Relaxed structures from a DFT study of the aqueous equilibrium [Mg(H2O)6]²⁺ + SO4²⁻ ⇌ [Mg(SO4)(H2O)5] + H2O; ligand, in any protonation state: sulfate

They can include metastable forms and fragments. Learned potentials proposed many of the starting structures.

A dissolved species (10 H, 1 Mg, 9 O and 1 S atoms, singlet), relaxed in B3LYP-D4 in a continuum of water:
21
pbc="F F F"
Mg 0.014 0.21 -0.442
O 0.1 0.757 1.526
S 0.194 -0.152 2.727
O 1.451 -0.945 2.597
O -0.979 -1.071 2.694
O 0.201 0.653 3.953
O 1.645 -1.057 -0.078
O -0.18 -0.401 -2.431
O -1.347 -1.322 0.051
O -1.497 1.63 -0.748
O 1.377 1.685 -1.033
H 1.728 -1.156 0.908
H 1.639 -1.954 -0.443
H -0.458 -1.311 -2.621
H 0.529 -0.206 -3.064
H -2.264 -1.216 -0.243
H -1.377 -1.352 1.046
H -2.033 1.882 0.02
H -2.126 1.509 -1.477
H 2.274 1.43 -1.299
H 1.109 2.389 -1.644

A dissolved species (8 H, 1 Mg, 8 O and 1 S atoms, singlet), relaxed in B3LYP-D4 in a continuum of water:
18
pbc="F F F"
Mg -0.148 -0.155 -0.093
O 1.831 0.17 -0.748
S 1.761 1.67 -0.56
O 2.318 2.382 -1.711
O 2.439 2.033 0.701
O 0.275 1.907 -0.42
O 0.614 0.044 1.884
O -2.099 0.168 0.497
O -0.797 -0.472 -2.045
O -0.121 -2.189 0.222
H -2.345 1.036 0.856
H -0.007 0.28 2.59
H -0.07 -2.568 1.113
H -1.607 -0.975 -2.224
H -0.152 -0.768 -2.708
H -0.645 -2.809 -0.309
H -2.556 -0.484 1.051
H 1.311 0.73 1.905

A dissolved species (10 H, 1 Mg, 9 O and 1 S atoms, singlet), relaxed in B3LYP-D4 in a continuum of water:
21
pbc="F F F"
Mg -0.006 0.228 -0.431
O 0.145 0.688 1.556
S 0.296 -0.274 2.708
O 1.559 -1.039 2.498
O -0.865 -1.21 2.673
O 0.334 0.472 3.97
O 1.626 -1.066 -0.183
O -0.269 -0.295 -2.438
O -1.366 -1.31 0.043
O -1.508 1.676 -0.636
O 1.355 1.713 -1.002
H 1.591 -1.952 -0.573
H 1.756 -1.196 0.795
H -0.561 -1.194 -2.657
H 0.425 -0.082 -3.082
H -2.294 -1.178 -0.202
H -1.349 -1.391 1.035
H -2.159 1.586 -1.35
H -2.018 1.907 0.156
H 2.237 1.463 -1.322
H 1.07 2.453 -1.56

A dissolved species (10 H, 1 Mg, 9 O and 1 S atoms, singlet), relaxed in B3LYP-D4 in a continuum of water:
21
pbc="F F F"
Mg -0.407 -0.179 -0.125
O 0.871 0.013 1.46
S 2.199 0.731 1.482
O 1.958 2.147 1.081
O 3.086 0.074 0.479
O 2.776 0.654 2.829
O -2.022 0.227 1.144
O -0.134 1.86 -0.574
O -0.71 -2.225 0.216
O 1.245 -0.707 -1.307
O -1.735 -0.254 -1.738
H -1.595 -2.571 0.413
H -2.908 -0.101 0.923
H -0.876 2.459 -0.399
H -1.914 -1.105 -2.169
H 1.343 -0.302 -2.181
H -1.91 0.06 2.094
H 2.064 -0.469 -0.794
H -1.641 0.39 -2.457
H -0.301 -2.871 -0.382
H 0.614 2.169 0.006

A dissolved species (8 H, 1 Mg, 8 O and 1 S atoms, singlet), relaxed in B3LYP-D4 in a continuum of water:
18
pbc="F F F"
Mg 0.053 0.234 0.591
O -1.413 0.248 -0.793
S -1.292 -0.29 -2.203
O -2.561 -0.098 -2.909
O -0.185 0.452 -2.87
O -0.942 -1.735 -2.1
O 0.242 -1.774 0.303
O -1.256 0.913 1.968
O 1.215 1.256 -0.736
O 1.524 0.387 2.019
H 1.091 -2.235 0.382
H -0.128 -1.985 -0.597
H -1.072 1.164 2.886
H -2.212 0.998 1.833
H 0.868 1.058 -1.649
H 2.181 1.176 -0.77
H 1.431 -0.055 2.878
H 2.455 0.285 1.767

A dissolved species with 12 outer waters (34 H, 1 Mg, 21 O and 1 S atoms, singlet), relaxed in B3LYP-D4 in a continuum of water:
57
pbc="F F F"
Mg -0.176 -0.041 -0.839
O 1.343 0.259 0.569
S 2.43 1.306 0.526
O 1.775 2.638 0.6
O 3.157 1.163 -0.765
O 3.357 1.106 1.648
O -1.745 -0.163 0.54
O -0.469 2.043 -0.974
O 0.102 -2.106 -0.628
O 1.29 0.144 -2.376
O -1.468 -0.368 -2.477
H -0.451 -2.496 0.086
H -1.817 -1.034 1.001
H -1.374 2.411 -0.778
H -1.33 -1.251 -2.878
H 0.986 0.831 -3.018
H -1.947 0.553 1.193
H 2.087 0.539 -1.939
H -2.422 -0.285 -2.267
H -0.134 -2.587 -1.453
H 0.177 2.509 -0.399
O -0.457 -2.888 -3.209
H 0.491 -2.79 -3.466
H -0.755 -3.737 -3.568
O -2.364 1.99 2.082
H -2.94 1.913 2.857
H -1.492 2.336 2.416
O 2.193 -2.184 -3.419
H 2.61 -2.056 -4.285
H 1.876 -1.287 -3.143
O 0.282 2.364 -3.638
H -0.104 2.428 -2.735
H -0.474 2.207 -4.223
O -2.979 2.88 -0.447
H -2.894 2.678 0.513
H -3.451 2.099 -0.806
O 0.513 -0.113 3.261
H 1.387 -0.059 3.718
H 0.743 -0.117 2.305
O 3.067 0.229 4.216
H 3.124 0.982 4.823
H 3.235 0.607 3.321
O -3.831 0.281 -1.221
H -3.254 0.004 -0.471
H -4.676 -0.176 -1.096
O 0.107 2.667 2.919
H 0.259 1.738 3.201
H 0.67 2.762 2.12
O -1.615 -2.718 1.442
H -2.373 -3.32 1.401
H -1.271 -2.755 2.375
O -0.598 -2.501 3.918
H 0.125 -3.118 4.11
H -0.155 -1.633 3.724
O 4.181 -1.492 -1.288
H 3.87 -0.586 -1.086
H 3.579 -1.804 -1.99
